Crystal record: Rb2K2CdBi2 (R-3m)

Rb2K2CdBi2 was built from Rb2K2CdP2 (R-3m; itself a constructed crystal) by replacing P by Bi.

How was it computed?
Structure relaxed by r2SCAN in the program VASP. Also run on that structure: the hybrid HSE06 (VASP).

Computing times, on virtual CPUs of a shared Intel Xeon server
Method | k-points | One run
r2SCAN (VASP) | 5×5×5 | not given
TASK (GPAW) | 5×5×5 | 6.9 min on 4 CPUs
HSE06 (VASP) | 3×3×3 | not given
One run is the wall time to compute the 7-atom cell from scratch, at fixed geometry with those k-points, plus any analysis of its bands, orbitals and charges, which differs between methods.

Spin-orbit coupling is left out of the properties listed below, though the crystal holds Bi. For the thermal conductivity, force constants were fitted to randomly displaced supercells, with k-meshes of their own, for the phonons' Boltzmann equation with three-phonon, four-phonon and isotope scattering. The crystal is perfect, ordered and at its 0 K volume, and conduction and scattering by electrons are left out. With r2SCAN or PBEsol, half of about 90 measured crystals came within a fifth and nine in ten within a factor of 2, not counting the softest and most anharmonic, for which no value is given. Heat that tunnels between modes is added, by Wigner's formula. Where no program gave Born charges under r2SCAN, PBEsol's were used, which in eleven tests changed a value by up to 4%. A random alloy can conduct several times less than an ordered one, and tens of times less if its masses differ widely.

What does the calculation predict?
Property | Method and value
Band gap (eV) | r2SCAN gives 0.67, HSE06 gives 0.82
Formation energy (eV/atom) | r2SCAN gives −0.488
Volume per atom (Å³) | r2SCAN gives 49.40
Mean lattice thermal conductivity at 300 K (W/(m K)) | r2SCAN gives 0.612

In r2SCAN the gap is indirect; the valence edge is mainly Bi p. TASK in the program GPAW disagrees on the band gap, giving 1.95 eV. LDA in the program GPAW disagrees on the band gap, giving 0.26 eV. mBJ in the program VASP has no result, as it failed a test of convergence. The hybrid M06 in the program VASP has no result, as it failed a test of convergence.

What is known of its stability?
At 0 K, r2SCAN finds no imaginary vibration at the zone centre.

Where are the atoms?
The crystal is trigonal (R-3m). Its primitive cell in extended XYZ format, in Å:
7
Lattice="-6.3078 0 0 3.1539 -5.4627 0 3.1539 1.8209 10.036" pbc="T T T"
Bi 0 0 2.743
Bi 0 -3.642 7.293
K 0 0 6.293
K 0 -3.642 3.743
Rb -3.154 -1.821 1.553
Rb 3.154 -1.821 8.483
Cd 0 0 0